Relaxed structures from a DFT study of As on Si's site at the 30° Shockley partial in Si (Fd-3m)

They can include metastable forms and reference structures, such as a clean host or a free molecule. Learned potentials proposed many of the starting structures, and made any amorphous part.

The defect in the dipole's cell (AsSi575, charge +1), relaxed in r2SCAN:
576
Lattice="20.5541 -18.8822 0.9265 19.5229 18.8822 -0.7957 0 0 15.3992" pbc="T T T"
Si 11.992 9.03 -0.319
Si 27.568 9.825 -0.264
Si 16.501 5.888 -0.152
Si 25.383 6.67 -0.176
Si 25.363 9.019 -0.184
Si 14.232 9.81 -0.202
Si 14.259 12.177 -0.181
Si 16.551 3.532 -0.086
Si 23.228 3.531 -0.072
Si 23.173 5.883 -0.125
Si 18.726 6.667 -0.123
Si 18.707 9.024 -0.138
Si 20.931 9.806 -0.134
Si 20.939 12.162 -0.105
Si 23.159 12.948 -0.131
Si 16.501 12.952 -0.116
Si 23.193 15.304 -0.066
Si 21.02 2.742 -0.047
Si 16.559 15.311 -0.042
Si 18.801 16.104 -0.017
Si 12.379 -0.411 0.14
Si 18.915 -0.396 0.081
Si 14.551 0.39 0.067
Si 21.119 0.388 0.061
Si 12.421 -2.778 0.265
Si 25.761 -2.743 0.252
Si 28.091 -6.658 0.402
Si 10.287 -6.035 0.435
Si 10.283 -3.727 0.436
Si 30.33 -3.442 0.444
Si 30.326 -5.834 0.503
Si 8.047 -6.726 0.555
Si 5.877 -2.774 0.671
Si 32.6 -2.716 0.829
Si 5.951 -0.392 0.849
Si 3.787 0.409 0.941
Si 39.551 -0.41 1.067
Si 37.36 0.395 1.12
Si 4.065 2.764 1.163
Si 6.333 3.529 1.243
Si 32.82 -0.375 1.282
Si 6.379 5.893 1.317
Si 33.115 3.607 1.433
Si 33.131 5.946 1.48
Si 8.627 6.648 1.518
Si 28.701 6.718 1.609
Si 28.688 9.055 1.632
Si 10.876 9.842 1.579
Si 9.186 -0.625 1.716
Si 10.95 2.694 1.679
Si 30.906 2.874 1.652
Si 13.137 5.88 1.679
Si 26.505 5.897 1.737
Si 15.357 9.03 1.736
Si 13.174 3.517 1.761
Si 26.549 3.544 1.788
Si 19.843 5.881 1.81
Si 15.368 6.668 1.758
Si 22.06 6.664 1.801
Si 22.038 9.016 1.787
Si 17.59 9.809 1.783
Si 24.254 9.799 1.75
Si 24.254 12.147 1.775
Si 17.607 12.168 1.812
Si 19.837 12.952 1.829
Si 28.83 -0.376 1.943
Si 24.48 0.392 1.938
Si 17.681 2.744 1.862
Si 24.351 2.746 1.852
Si 19.898 3.527 1.867
Si 19.887 15.309 1.901
Si 22.112 16.105 1.883
Si 15.596 -0.398 2.041
Si 22.275 -0.397 1.976
Si 11.245 0.368 2.036
Si 17.802 0.391 2.003
Si 17.963 -16.119 2.095
Si 20.188 -15.324 2.078
Si 20.239 -12.967 2.148
Si 20.18 -3.531 2.111
Si 15.723 -2.752 2.127
Si 22.397 -2.75 2.116
Si 15.819 -12.158 2.203
Si 22.468 -12.181 2.166
Si 15.82 -9.81 2.229
Si 22.493 -9.823 2.193
Si 18.033 -9.023 2.187
Si 24.721 -9.037 2.242
Si 18.014 -6.671 2.178
Si 24.713 -6.676 2.219
Si 13.568 -5.904 2.242
Si 20.229 -5.886 2.165
Si 13.526 -3.551 2.192
Si 26.905 -3.524 2.218
Si 11.388 -9.064 2.349
Si 26.944 -5.887 2.299
Si 9.169 -2.884 2.328
Si 29.129 -2.702 2.3
Si 30.891 0.615 2.263
Si 29.2 -9.852 2.402
Si 11.374 -6.727 2.371
Si 31.452 -6.658 2.462
Si 6.942 -5.957 2.5
Si 6.961 -3.618 2.546
Si 33.701 -5.905 2.661
Si 33.744 -3.54 2.737
Si 7.256 0.364 2.697
Si 36.013 -2.775 2.817
Si 2.716 -0.408 2.859
Si 0.525 0.395 2.912
Si 36.289 -0.42 3.038
Si 34.125 0.381 3.13
Si 7.479 2.705 3.15
Si 34.197 2.762 3.308
Si 32.027 6.716 3.424
Si 9.749 3.433 3.536
Si 29.793 3.717 3.544
Si 9.755 5.824 3.476
Si 29.787 6.026 3.545
Si 11.994 9.03 3.532
Si 11.989 6.649 3.577
Si 14.232 9.814 3.65
Si 27.582 9.81 3.585
Si 14.318 2.737 3.727
Si 27.654 2.77 3.714
Si 16.495 5.884 3.699
Si 23.183 5.882 3.723
Si 18.721 6.665 3.727
Si 25.394 6.674 3.671
Si 18.707 9.023 3.71
Si 25.368 9.023 3.664
Si 20.931 9.807 3.715
Si 14.253 12.183 3.674
Si 20.945 12.164 3.743
Si 23.167 12.95 3.716
Si 16.496 12.954 3.74
Si 27.698 0.403 3.84
Si 21.027 2.743 3.801
Si 16.544 3.526 3.766
Si 23.236 3.528 3.775
Si 16.547 15.313 3.817
Si 23.215 15.308 3.779
Si 18.787 16.104 3.84
Si 18.957 -0.394 3.92
Si 25.525 -0.396 3.912
Si 14.438 0.387 3.948
Si 21.162 0.39 3.898
Si 21.275 -16.119 3.995
Si 16.881 -15.318 4.044
Si 23.517 -15.324 4.023
Si 19.055 -2.749 4.025
Si 12.225 -0.428 4.046
Si 16.913 -12.962 4.109
Si 23.58 -12.963 4.09
Si 19.133 -12.178 4.079
Si 19.141 -9.823 4.105
Si 21.356 -9.024 4.105
Si 21.356 -6.669 4.095
Si 16.898 -5.888 4.1
Si 23.58 -5.891 4.126
Si 16.847 -3.536 4.052
Si 23.528 -3.536 4.063
Si 12.414 -2.774 4.122
Si 25.748 -2.743 4.104
Si 25.821 -12.19 4.161
Si 12.509 -9.835 4.246
Si 25.845 -9.823 4.177
Si 14.714 -9.027 4.163
Si 14.69 -6.679 4.156
Si 28.095 -6.658 4.249
Si 28.086 -9.038 4.301
Si 10.243 -5.915 4.292
Si 30.334 -5.839 4.349
Si 10.224 -3.554 4.3
Si 30.345 -3.451 4.287
Si 8.045 -6.726 4.407
Si 5.918 -2.793 4.513
Si 6.132 -0.431 4.636
Si 32.63 -2.734 4.658
Si 3.924 0.389 4.744
Si 30.936 0.612 4.719
Si 32.986 -0.403 5.029
Si 39.491 -0.409 4.957
Si 37.298 0.393 5.023
Si 4.086 2.753 5.001
Si 6.348 3.517 5.076
Si 6.39 5.885 5.158
Si 33.133 3.612 5.254
Si 33.137 5.948 5.325
Si 30.932 2.864 5.374
Si 8.635 6.646 5.363
Si 10.877 9.844 5.429
Si 10.923 2.68 5.545
Si 13.128 5.869 5.533
Si 28.697 6.722 5.508
Si 28.687 9.058 5.506
Si 13.159 3.502 5.615
Si 26.542 3.547 5.639
Si 26.5 5.899 5.595
Si 15.362 6.661 5.608
Si 22.062 6.663 5.646
Si 15.356 9.024 5.584
Si 22.037 9.016 5.636
Si 17.59 9.804 5.632
Si 24.253 9.796 5.6
Si 24.249 12.145 5.63
Si 28.987 -0.357 5.692
Si 17.685 2.746 5.708
Si 24.345 2.746 5.71
Si 19.901 3.528 5.714
Si 19.845 5.882 5.657
Si 17.611 12.164 5.659
Si 19.841 12.95 5.676
Si 19.894 15.308 5.744
Si 22.123 16.105 5.724
Si 15.631 -0.398 5.845
Si 17.827 0.394 5.823
Si 24.445 0.392 5.833
Si 20.182 -15.327 5.935
Si 22.248 -0.398 5.855
Si 17.952 -16.119 5.955
Si 20.231 -12.969 5.995
Si 15.824 -12.157 6.048
Si 22.463 -12.194 6.025
Si 22.522 -9.835 5.993
Si 18.033 -9.015 6.025
Si 18.004 -6.665 6.033
Si 20.221 -5.889 6.004
Si 13.532 -3.554 6.04
Si 20.177 -3.529 5.967
Si 15.728 -2.752 5.968
Si 22.393 -2.751 5.968
Si 11.088 0.348 5.987
Si 15.818 -9.81 6.083
Si 24.741 -9.023 6.101
Si 24.722 -6.662 6.063
Si 13.572 -5.907 6.084
Si 26.958 -5.875 6.146
Si 26.92 -3.508 6.062
Si 29.157 -2.689 6.135
Si 29.205 -9.854 6.25
Si 11.387 -9.067 6.174
Si 11.377 -6.731 6.172
Si 31.447 -6.656 6.316
Si 9.143 -2.874 6.305
Si 6.935 -5.96 6.354
Si 6.942 -3.623 6.425
Si 33.693 -5.898 6.52
Si 33.731 -3.529 6.603
Si 35.994 -2.766 6.677
Si 2.778 -0.407 6.656
Si 0.585 0.394 6.721
Si 7.09 0.393 6.651
Si 36.152 -0.402 6.934
Si 9.141 -0.622 6.961
Si 33.946 0.42 7.043
Si 7.45 2.722 7.021
Si 34.158 2.783 7.166
Si 9.748 5.829 7.331
Si 32.029 6.716 7.272
Si 9.734 3.441 7.392
Si 29.851 3.543 7.38
Si 29.83 5.905 7.387
Si 11.986 6.65 7.428
Si 11.994 9.03 7.381
Si 27.567 9.825 7.435
Si 16.501 5.889 7.548
Si 25.383 6.67 7.524
Si 25.362 9.019 7.515
Si 14.234 9.81 7.497
Si 14.259 12.177 7.519
Si 27.85 0.418 7.633
Si 14.331 2.737 7.574
Si 27.66 2.765 7.557
Si 16.551 3.532 7.614
Si 23.227 3.53 7.627
Si 23.173 5.883 7.574
Si 18.726 6.667 7.576
Si 18.707 9.024 7.561
Si 20.931 9.806 7.566
Si 20.939 12.162 7.595
Si 23.159 12.948 7.568
Si 16.502 12.952 7.584
Si 23.193 15.304 7.634
Si 25.636 -0.395 7.731
Si 21.019 2.742 7.652
Si 16.559 15.311 7.658
Si 18.801 16.104 7.683
Si 21.289 -16.12 7.839
Si 12.379 -0.41 7.839
Si 18.914 -0.395 7.78
Si 14.551 0.39 7.767
Si 21.119 0.388 7.76
Si 16.863 -15.32 7.9
Si 23.53 -15.332 7.862
Si 23.592 -12.973 7.938
Si 19.137 -12.194 7.936
Si 16.837 -3.532 7.904
Si 23.529 -3.529 7.912
Si 19.045 -2.748 7.878
Si 16.902 -12.96 7.963
Si 25.832 -12.199 8.005
Si 19.083 -9.838 7.963
Si 25.857 -9.831 8.03
Si 14.704 -9.031 8.015
As 21.371 -9.033 7.969
Si 14.677 -6.682 8.008
Si 21.357 -6.609 7.953
Si 16.885 -5.885 7.957
Si 23.603 -5.892 7.98
Si 12.42 -2.777 7.965
Si 25.761 -2.747 7.952
Si 12.491 -9.82 8.095
Si 28.092 -9.038 8.148
Si 28.093 -6.658 8.102
Si 10.287 -6.035 8.135
Si 10.283 -3.727 8.136
Si 30.33 -3.442 8.143
Si 30.328 -5.833 8.203
Si 8.047 -6.726 8.255
Si 5.877 -2.774 8.371
Si 32.601 -2.715 8.528
Si 5.952 -0.393 8.549
Si 3.787 0.407 8.641
Si 39.551 -0.41 8.767
Si 37.36 0.394 8.82
Si 4.066 2.761 8.863
Si 6.334 3.527 8.943
Si 32.82 -0.375 8.982
Si 6.382 5.891 9.02
Si 33.115 3.607 9.134
Si 33.131 5.946 9.18
Si 8.63 6.647 9.218
Si 28.7 6.717 9.308
Si 28.687 9.055 9.331
Si 10.879 9.842 9.278
Si 9.186 -0.625 9.416
Si 10.951 2.694 9.38
Si 30.906 2.874 9.352
Si 13.137 5.88 9.38
Si 26.505 5.896 9.437
Si 15.358 9.03 9.436
Si 13.174 3.517 9.461
Si 26.549 3.543 9.488
Si 19.843 5.881 9.51
Si 15.368 6.668 9.458
Si 22.06 6.664 9.5
Si 22.038 9.016 9.487
Si 17.59 9.809 9.483
Si 24.254 9.799 9.45
Si 24.254 12.147 9.475
Si 17.607 12.168 9.512
Si 19.837 12.952 9.529
Si 28.83 -0.377 9.643
Si 24.48 0.392 9.639
Si 17.68 2.745 9.562
Si 24.351 2.745 9.551
Si 19.898 3.527 9.567
Si 19.887 15.309 9.601
Si 22.112 16.105 9.583
Si 15.596 -0.398 9.741
Si 22.274 -0.397 9.676
Si 11.245 0.368 9.736
Si 17.801 0.392 9.703
Si 17.961 -16.119 9.797
Si 20.188 -15.329 9.778
Si 20.181 -3.529 9.809
Si 15.723 -2.751 9.828
Si 22.398 -2.75 9.82
Si 20.234 -12.971 9.858
Si 15.82 -12.16 9.907
Si 22.466 -12.201 9.861
Si 15.817 -9.812 9.927
Si 18.033 -9.016 9.91
Si 24.737 -9.031 9.939
Si 18.006 -6.666 9.879
Si 24.715 -6.671 9.93
Si 13.567 -5.904 9.943
Si 20.223 -5.888 9.887
Si 13.525 -3.551 9.892
Si 26.904 -3.523 9.919
Si 22.516 -9.845 9.952
Si 11.386 -9.064 10.049
Si 26.948 -5.886 10
Si 9.169 -2.884 10.027
Si 29.129 -2.702 10
Si 30.891 0.615 9.963
Si 29.204 -9.852 10.102
Si 11.373 -6.727 10.071
Si 31.452 -6.658 10.162
Si 6.942 -5.957 10.2
Si 6.96 -3.618 10.246
Si 33.702 -5.904 10.361
Si 33.745 -3.54 10.436
Si 7.256 0.364 10.397
Si 36.013 -2.775 10.516
Si 2.716 -0.408 10.559
Si 0.525 0.396 10.612
Si 36.289 -0.42 10.738
Si 34.125 0.381 10.83
Si 7.479 2.705 10.851
Si 34.197 2.762 11.009
Si 32.027 6.716 11.124
Si 9.749 3.433 11.236
Si 29.792 3.717 11.243
Si 9.755 5.824 11.177
Si 29.787 6.026 11.244
Si 11.994 9.03 11.232
Si 11.99 6.649 11.277
Si 14.232 9.814 11.349
Si 27.582 9.81 11.285
Si 14.318 2.737 11.427
Si 27.654 2.77 11.414
Si 16.495 5.884 11.399
Si 23.183 5.882 11.422
Si 18.721 6.665 11.427
Si 25.394 6.674 11.371
Si 18.707 9.023 11.41
Si 25.368 9.023 11.364
Si 20.931 9.807 11.415
Si 14.253 12.183 11.374
Si 20.945 12.164 11.442
Si 23.167 12.95 11.416
Si 16.496 12.954 11.44
Si 27.698 0.403 11.54
Si 21.027 2.743 11.5
Si 16.544 3.526 11.466
Si 23.236 3.528 11.475
Si 16.547 15.313 11.517
Si 23.215 15.308 11.479
Si 18.787 16.105 11.539
Si 18.958 -0.395 11.617
Si 25.525 -0.396 11.613
Si 14.438 0.387 11.648
Si 21.162 0.39 11.598
Si 21.275 -16.118 11.697
Si 16.881 -15.318 11.746
Si 23.517 -15.324 11.719
Si 19.056 -2.75 11.727
Si 12.225 -0.428 11.746
Si 16.913 -12.962 11.813
Si 23.58 -12.962 11.801
Si 19.132 -12.178 11.79
Si 19.14 -9.823 11.822
Si 21.355 -9.024 11.832
Si 21.356 -6.669 11.811
Si 16.898 -5.888 11.81
Si 23.58 -5.892 11.837
Si 16.847 -3.536 11.752
Si 23.528 -3.536 11.767
Si 12.414 -2.774 11.823
Si 25.748 -2.743 11.806
Si 25.822 -12.19 11.86
Si 12.508 -9.835 11.943
Si 25.846 -9.824 11.888
Si 14.713 -9.027 11.865
Si 14.689 -6.679 11.855
Si 28.087 -9.038 11.997
Si 28.095 -6.658 11.953
Si 10.243 -5.915 11.993
Si 30.334 -5.839 12.049
Si 10.224 -3.554 11.999
Si 30.345 -3.451 11.987
Si 8.045 -6.726 12.107
Si 5.917 -2.792 12.213
Si 6.131 -0.43 12.336
Si 32.63 -2.734 12.358
Si 3.923 0.391 12.444
Si 30.936 0.612 12.418
Si 32.985 -0.404 12.728
Si 39.491 -0.409 12.657
Si 37.298 0.394 12.723
Si 4.084 2.756 12.702
Si 6.347 3.518 12.776
Si 6.388 5.886 12.861
Si 33.132 3.612 12.955
Si 33.138 5.949 13.025
Si 30.932 2.864 13.074
Si 8.633 6.646 13.062
Si 10.875 9.843 13.128
Si 10.923 2.68 13.245
Si 13.128 5.869 13.233
Si 28.697 6.722 13.207
Si 28.688 9.058 13.205
Si 13.159 3.502 13.315
Si 26.543 3.547 13.339
Si 26.5 5.899 13.294
Si 15.362 6.661 13.308
Si 22.062 6.663 13.346
Si 15.356 9.024 13.284
Si 22.038 9.016 13.335
Si 17.59 9.804 13.332
Si 24.253 9.796 13.299
Si 24.249 12.145 13.329
Si 28.988 -0.357 13.392
Si 17.685 2.745 13.407
Si 24.345 2.746 13.41
Si 19.901 3.528 13.414
Si 19.846 5.882 13.357
Si 17.611 12.164 13.359
Si 19.841 12.951 13.375
Si 19.895 15.309 13.443
Si 22.123 16.107 13.423
Si 15.632 -0.399 13.545
Si 17.828 0.392 13.523
Si 24.445 0.393 13.533
Si 20.181 -15.323 13.636
Si 22.249 -0.399 13.555
Si 17.952 -16.119 13.656
Si 20.235 -12.965 13.706
Si 22.463 -12.176 13.722
Si 18.033 -9.023 13.748
Si 18.012 -6.671 13.734
Si 20.227 -5.887 13.726
Si 13.533 -3.555 13.74
Si 20.176 -3.533 13.665
Si 15.729 -2.752 13.669
Si 22.392 -2.751 13.672
Si 11.088 0.348 13.687
Si 15.824 -12.156 13.751
Si 15.82 -9.808 13.781
Si 22.493 -9.818 13.751
Si 24.723 -9.031 13.796
Si 24.719 -6.668 13.774
Si 13.574 -5.907 13.785
Si 26.953 -5.876 13.847
Si 26.92 -3.509 13.764
Si 29.156 -2.689 13.835
Si 11.388 -9.067 13.873
Si 11.377 -6.731 13.872
Si 29.202 -9.853 13.95
Si 31.447 -6.656 14.016
Si 9.143 -2.874 14.005
Si 6.936 -5.96 14.054
Si 6.942 -3.622 14.124
Si 33.692 -5.898 14.219
Si 33.731 -3.53 14.302
Si 35.994 -2.766 14.377
Si 2.778 -0.405 14.356
Si 0.585 0.396 14.421
Si 7.09 0.394 14.35
Si 36.152 -0.402 14.634
Si 9.141 -0.621 14.66
Si 33.944 0.419 14.743
Si 7.449 2.723 14.721
Si 34.157 2.781 14.866
Si 9.747 5.83 15.03
Si 32.029 6.716 14.972
Si 9.732 3.442 15.092
Si 29.851 3.545 15.079
Si 29.83 5.905 15.087
Si 11.985 6.65 15.128
Si 27.851 0.42 15.332
Si 14.332 2.737 15.273
Si 27.661 2.766 15.256
Si 25.638 -0.393 15.431
Si 21.289 -16.118 15.539
Si 16.86 -15.32 15.599
Si 23.529 -15.326 15.561
Si 23.584 -12.966 15.639
Si 19.128 -12.176 15.636
Si 16.84 -3.535 15.604
Si 23.535 -3.532 15.612
Si 19.047 -2.748 15.578
Si 16.906 -12.963 15.663
Si 25.825 -12.194 15.705
Si 19.145 -9.819 15.664
Si 25.849 -9.825 15.729
Si 14.705 -9.032 15.715
Si 21.366 -9.029 15.669
Si 14.68 -6.683 15.708
Si 21.358 -6.673 15.652
Si 16.89 -5.888 15.656
Si 23.583 -5.889 15.68
Si 12.492 -9.82 15.795
Si 28.086 -9.039 15.847
